Relaxed structures from a DFT study of NiAl (Pm-3m); in shear on (123) along [-1-11]

They can include metastable forms, forms that only their symmetry keeps from distorting, and reference structures, such as a clean host or a free molecule. Many lattices were held, and may come from another functional.

The crystal (NiAl), relaxed in r2SCAN with its shear strain held at 1.4% and its other strains free:
{"group": "P-1", "cell": {"a": 2.845, "b": 2.852, "c": 2.885, "alpha": 90.09, "beta": 90.04, "gamma": 90.15}, "sites": [["Al", "1h", 0.5, 0.5, 0.5], ["Ni", "1a", 0, 0, 0]]}

The crystal (NiAl), relaxed in r2SCAN with its shear strain held at 3.5% and its other strains free:
{"group": "P-1", "cell": {"a": 2.823, "b": 2.837, "c": 2.923, "alpha": 90.2, "beta": 90.08, "gamma": 90.35}, "sites": [["Al", "1h", 0.5, 0.5, 0.5], ["Ni", "1a", 0, 0, 0]]}

The crystal (NiAl), relaxed in r2SCAN with its shear strain held at 7% and its other strains free:
{"group": "P-1", "cell": {"a": 2.791, "b": 2.811, "c": 2.989, "alpha": 90.34, "beta": 90.11, "gamma": 90.67}, "sites": [["Al", "1h", 0.5, 0.5, 0.5], ["Ni", "1a", 0, 0, 0]]}

The crystal (NiAl), relaxed in r2SCAN with its shear strain held at 10.5% and its other strains free:
{"group": "P-1", "cell": {"a": 2.759, "b": 2.785, "c": 3.056, "alpha": 90.43, "beta": 90.1, "gamma": 90.98}, "sites": [["Al", "1h", 0.5, 0.5, 0.5], ["Ni", "1a", 0, 0, 0]]}

The crystal (NiAl), relaxed in r2SCAN with its shear strain held at 14% and its other strains free:
{"group": "P-1", "cell": {"a": 2.731, "b": 2.757, "c": 3.125, "alpha": 90.49, "beta": 90.06, "gamma": 91.26}, "sites": [["Al", "1h", 0.5, 0.5, 0.5], ["Ni", "1a", 0, 0, 0]]}

The crystal (NiAl), relaxed in r2SCAN with its shear strain held at 17.5% and its other strains free:
{"group": "P-1", "cell": {"a": 2.703, "b": 2.73, "c": 3.194, "alpha": 90.53, "beta": 90.0, "gamma": 91.56}, "sites": [["Al", "1h", 0.5, 0.5, 0.5], ["Ni", "1a", 0, 0, 0]]}

The crystal (NiAl), relaxed in r2SCAN with its shear strain held at 21% and its other strains free:
{"group": "P-1", "cell": {"a": 2.677, "b": 2.704, "c": 3.262, "alpha": 89.44, "beta": 89.92, "gamma": 88.05}, "sites": [["Al", "1h", 0.5, 0.5, 0.5], ["Ni", "1a", 0, 0, 0]]}

The crystal (NiAl), relaxed in r2SCAN with its shear strain held at 24.5% and its other strains free:
{"group": "P-1", "cell": {"a": 2.653, "b": 2.68, "c": 3.329, "alpha": 89.4, "beta": 89.8, "gamma": 87.51}, "sites": [["Al", "1h", 0.5, 0.5, 0.5], ["Ni", "1a", 0, 0, 0]]}

The crystal (NiAl), relaxed in r2SCAN with its shear strain held at 28% and its other strains free:
{"group": "P-1", "cell": {"a": 2.631, "b": 2.656, "c": 3.394, "alpha": 89.39, "beta": 89.67, "gamma": 86.89}, "sites": [["Al", "1h", 0.5, 0.5, 0.5], ["Ni", "1a", 0, 0, 0]]}

The crystal (NiAl), relaxed in r2SCAN with its shear strain held at 31.5% and its other strains free:
{"group": "P-1", "cell": {"a": 2.611, "b": 2.636, "c": 3.456, "alpha": 89.36, "beta": 89.52, "gamma": 86.07}, "sites": [["Al", "1h", 0.5, 0.5, 0.5], ["Ni", "1a", 0, 0, 0]]}

The crystal (NiAl), relaxed in r2SCAN with its shear strain held at 29.75% and its other strains free:
{"group": "P-1", "cell": {"a": 2.621, "b": 2.647, "c": 3.425, "alpha": 89.37, "beta": 89.59, "gamma": 86.45}, "sites": [["Al", "1h", 0.5, 0.5, 0.5], ["Ni", "1a", 0, 0, 0]]}

The crystal (NiAl), relaxed in r2SCAN with its shear strain held at 35% and its other strains free:
{"group": "P-1", "cell": {"a": 2.596, "b": 2.617, "c": 3.514, "alpha": 89.33, "beta": 89.33, "gamma": 84.92}, "sites": [["Al", "1h", 0.5, 0.5, 0.5], ["Ni", "1a", 0, 0, 0]]}

The crystal (NiAl), relaxed in r2SCAN with its shear strain held at 38.5% and its other strains free:
{"group": "P-1", "cell": {"a": 2.583, "b": 2.602, "c": 3.566, "alpha": 89.29, "beta": 89.13, "gamma": 83.44}, "sites": [["Al", "1h", 0.5, 0.5, 0.5], ["Ni", "1a", 0, 0, 0]]}

The crystal (NiAl), relaxed in r2SCAN with its shear strain held at 42% and its other strains free:
{"group": "P-1", "cell": {"a": 2.575, "b": 2.592, "c": 3.613, "alpha": 89.21, "beta": 88.9, "gamma": 81.61}, "sites": [["Al", "1h", 0.5, 0.5, 0.5], ["Ni", "1a", 0, 0, 0]]}

The crystal (NiAl), relaxed in r2SCAN with its shear strain held at 45.5% and its other strains free:
{"group": "P-1", "cell": {"a": 2.571, "b": 2.586, "c": 3.657, "alpha": 88.98, "beta": 88.55, "gamma": 79.57}, "sites": [["Al", "1h", 0.5, 0.5, 0.5], ["Ni", "1a", 0, 0, 0]]}

The crystal (NiAl), relaxed in r2SCAN with its shear strain held at 36.75% and its other strains free:
{"group": "P-1", "cell": {"a": 2.589, "b": 2.609, "c": 3.54, "alpha": 89.32, "beta": 89.24, "gamma": 84.22}, "sites": [["Al", "1h", 0.5, 0.5, 0.5], ["Ni", "1a", 0, 0, 0]]}

The crystal (NiAl), relaxed in PBEsol with its shear strain held at 1.4% and its other strains free:
{"group": "P-1", "cell": {"a": 2.849, "b": 2.856, "c": 2.889, "alpha": 90.1, "beta": 90.04, "gamma": 90.15}, "sites": [["Al", "1h", 0.5, 0.5, 0.5], ["Ni", "1a", 0, 0, 0]]}

The crystal (NiAl), relaxed in PBEsol with its shear strain held at 3.5% and its other strains free:
{"group": "P-1", "cell": {"a": 2.827, "b": 2.841, "c": 2.927, "alpha": 90.2, "beta": 90.09, "gamma": 90.35}, "sites": [["Al", "1h", 0.5, 0.5, 0.5], ["Ni", "1a", 0, 0, 0]]}

The crystal (NiAl), relaxed in PBEsol with its shear strain held at 7% and its other strains free:
{"group": "P-1", "cell": {"a": 2.793, "b": 2.815, "c": 2.992, "alpha": 90.33, "beta": 90.11, "gamma": 90.66}, "sites": [["Al", "1h", 0.5, 0.5, 0.5], ["Ni", "1a", 0, 0, 0]]}

The crystal (NiAl), relaxed in PBEsol with its shear strain held at 10.5% and its other strains free:
{"group": "P-1", "cell": {"a": 2.762, "b": 2.787, "c": 3.06, "alpha": 90.43, "beta": 90.1, "gamma": 90.95}, "sites": [["Al", "1h", 0.5, 0.5, 0.5], ["Ni", "1a", 0, 0, 0]]}

The crystal (NiAl), relaxed in PBEsol with its shear strain held at 14% and its other strains free:
{"group": "P-1", "cell": {"a": 2.733, "b": 2.76, "c": 3.128, "alpha": 90.49, "beta": 90.06, "gamma": 91.26}, "sites": [["Al", "1h", 0.5, 0.5, 0.5], ["Ni", "1a", 0, 0, 0]]}

The crystal (NiAl), relaxed in PBEsol with its shear strain held at 17.5% and its other strains free:
{"group": "P-1", "cell": {"a": 2.706, "b": 2.733, "c": 3.197, "alpha": 89.45, "beta": 90.0, "gamma": 88.4}, "sites": [["Al", "1h", 0.5, 0.5, 0.5], ["Ni", "1a", 0, 0, 0]]}

The crystal (NiAl), relaxed in PBEsol with its shear strain held at 21% and its other strains free:
{"group": "P-1", "cell": {"a": 2.68, "b": 2.708, "c": 3.265, "alpha": 89.42, "beta": 89.91, "gamma": 87.98}, "sites": [["Al", "1h", 0.5, 0.5, 0.5], ["Ni", "1a", 0, 0, 0]]}

The crystal (NiAl), relaxed in PBEsol with its shear strain held at 24.5% and its other strains free:
{"group": "P-1", "cell": {"a": 2.656, "b": 2.684, "c": 3.33, "alpha": 89.38, "beta": 89.8, "gamma": 87.4}, "sites": [["Al", "1h", 0.5, 0.5, 0.5], ["Ni", "1a", 0, 0, 0]]}

The crystal (NiAl), relaxed in PBEsol with its shear strain held at 28% and its other strains free:
{"group": "P-1", "cell": {"a": 2.635, "b": 2.661, "c": 3.395, "alpha": 89.35, "beta": 89.65, "gamma": 86.73}, "sites": [["Al", "1h", 0.5, 0.5, 0.5], ["Ni", "1a", 0, 0, 0]]}

The crystal (NiAl), relaxed in PBEsol with its shear strain held at 31.5% and its other strains free:
{"group": "P-1", "cell": {"a": 2.615, "b": 2.64, "c": 3.456, "alpha": 89.31, "beta": 89.47, "gamma": 85.88}, "sites": [["Al", "1h", 0.5, 0.5, 0.5], ["Ni", "1a", 0, 0, 0]]}

The crystal (NiAl), relaxed in PBEsol with its shear strain held at 35% and its other strains free:
{"group": "P-1", "cell": {"a": 2.599, "b": 2.622, "c": 3.514, "alpha": 89.26, "beta": 89.25, "gamma": 84.72}, "sites": [["Al", "1h", 0.5, 0.5, 0.5], ["Ni", "1a", 0, 0, 0]]}

The crystal (NiAl), relaxed in PBEsol with its shear strain held at 42% and its other strains free:
{"group": "P-1", "cell": {"a": 2.58, "b": 2.597, "c": 3.613, "alpha": 89.06, "beta": 88.74, "gamma": 81.4}, "sites": [["Al", "1h", 0.5, 0.5, 0.5], ["Ni", "1a", 0, 0, 0]]}

The crystal (NiAl), relaxed in PBEsol with its shear strain held at 45.5% and its other strains free:
{"group": "P-1", "cell": {"a": 2.576, "b": 2.592, "c": 3.657, "alpha": 88.82, "beta": 88.37, "gamma": 79.36}, "sites": [["Al", "1h", 0.5, 0.5, 0.5], ["Ni", "1a", 0, 0, 0]]}

The crystal (NiAl), relaxed in PBEsol with its shear strain held at 38.5% and its other strains free:
{"group": "P-1", "cell": {"a": 2.588, "b": 2.608, "c": 3.565, "alpha": 89.2, "beta": 89.03, "gamma": 83.17}, "sites": [["Al", "1h", 0.5, 0.5, 0.5], ["Ni", "1a", 0, 0, 0]]}

The crystal (NiAl), relaxed in RPBE with its shear strain held at 1.4% and its other strains free:
{"group": "P-1", "cell": {"a": 2.9, "b": 2.907, "c": 2.941, "alpha": 90.09, "beta": 90.04, "gamma": 90.15}, "sites": [["Al", "1h", 0.5, 0.5, 0.5], ["Ni", "1a", 0, 0, 0]]}

The crystal (NiAl), relaxed in RPBE with its shear strain held at 3.5% and its other strains free:
{"group": "P-1", "cell": {"a": 2.878, "b": 2.893, "c": 2.98, "alpha": 90.2, "beta": 90.08, "gamma": 90.33}, "sites": [["Al", "1h", 0.5, 0.5, 0.5], ["Ni", "1a", 0, 0, 0]]}

The crystal (NiAl), relaxed in RPBE with its shear strain held at 7% and its other strains free:
{"group": "P-1", "cell": {"a": 2.844, "b": 2.865, "c": 3.047, "alpha": 90.33, "beta": 90.11, "gamma": 90.63}, "sites": [["Al", "1h", 0.5, 0.5, 0.5], ["Ni", "1a", 0, 0, 0]]}

The crystal (NiAl), relaxed in RPBE with its shear strain held at 10.5% and its other strains free:
{"group": "P-1", "cell": {"a": 2.813, "b": 2.837, "c": 3.116, "alpha": 90.42, "beta": 90.1, "gamma": 90.92}, "sites": [["Al", "1h", 0.5, 0.5, 0.5], ["Ni", "1a", 0, 0, 0]]}

The crystal (NiAl), relaxed in RPBE with its shear strain held at 14% and its other strains free:
{"group": "P-1", "cell": {"a": 2.783, "b": 2.809, "c": 3.186, "alpha": 90.49, "beta": 90.06, "gamma": 91.21}, "sites": [["Al", "1h", 0.5, 0.5, 0.5], ["Ni", "1a", 0, 0, 0]]}

The crystal (NiAl), relaxed in RPBE with its shear strain held at 17.5% and its other strains free:
{"group": "P-1", "cell": {"a": 2.755, "b": 2.782, "c": 3.256, "alpha": 90.54, "beta": 90.0, "gamma": 91.54}, "sites": [["Al", "1h", 0.5, 0.5, 0.5], ["Ni", "1a", 0, 0, 0]]}

The crystal (NiAl), relaxed in RPBE with its shear strain held at 21% and its other strains free:
{"group": "P-1", "cell": {"a": 2.729, "b": 2.756, "c": 3.325, "alpha": 89.42, "beta": 89.91, "gamma": 88.05}, "sites": [["Al", "1h", 0.5, 0.5, 0.5], ["Ni", "1a", 0, 0, 0]]}

The crystal (NiAl), relaxed in RPBE with its shear strain held at 24.5% and its other strains free:
{"group": "P-1", "cell": {"a": 2.705, "b": 2.733, "c": 3.392, "alpha": 89.38, "beta": 89.8, "gamma": 87.49}, "sites": [["Al", "1h", 0.5, 0.5, 0.5], ["Ni", "1a", 0, 0, 0]]}

The crystal (NiAl), relaxed in RPBE with its shear strain held at 28% and its other strains free:
{"group": "P-1", "cell": {"a": 2.683, "b": 2.709, "c": 3.459, "alpha": 89.35, "beta": 89.65, "gamma": 86.83}, "sites": [["Al", "1h", 0.5, 0.5, 0.5], ["Ni", "1a", 0, 0, 0]]}

The crystal (NiAl), relaxed in RPBE with its shear strain held at 31.5% and its other strains free:
{"group": "P-1", "cell": {"a": 2.663, "b": 2.688, "c": 3.522, "alpha": 89.3, "beta": 89.46, "gamma": 86.0}, "sites": [["Al", "1h", 0.5, 0.5, 0.5], ["Ni", "1a", 0, 0, 0]]}

The crystal (NiAl), relaxed in RPBE with its shear strain held at 35% and its other strains free:
{"group": "P-1", "cell": {"a": 2.646, "b": 2.67, "c": 3.58, "alpha": 89.24, "beta": 89.24, "gamma": 84.85}, "sites": [["Al", "1h", 0.5, 0.5, 0.5], ["Ni", "1a", 0, 0, 0]]}

The crystal (NiAl), relaxed in RPBE with its shear strain held at 42% and its other strains free:
{"group": "P-1", "cell": {"a": 2.627, "b": 2.646, "c": 3.681, "alpha": 89.01, "beta": 88.67, "gamma": 81.5}, "sites": [["Al", "1h", 0.5, 0.5, 0.5], ["Ni", "1a", 0, 0, 0]]}

The crystal (NiAl), relaxed in RPBE with its shear strain held at 45.5% and its other strains free:
{"group": "P-1", "cell": {"a": 2.623, "b": 2.639, "c": 3.726, "alpha": 88.78, "beta": 88.33, "gamma": 79.49}, "sites": [["Al", "1h", 0.5, 0.5, 0.5], ["Ni", "1a", 0, 0, 0]]}

The crystal (NiAl), relaxed in RPBE with its shear strain held at 38.5% and its other strains free:
{"group": "P-1", "cell": {"a": 2.635, "b": 2.656, "c": 3.633, "alpha": 89.16, "beta": 88.99, "gamma": 83.32}, "sites": [["Al", "1h", 0.5, 0.5, 0.5], ["Ni", "1a", 0, 0, 0]]}
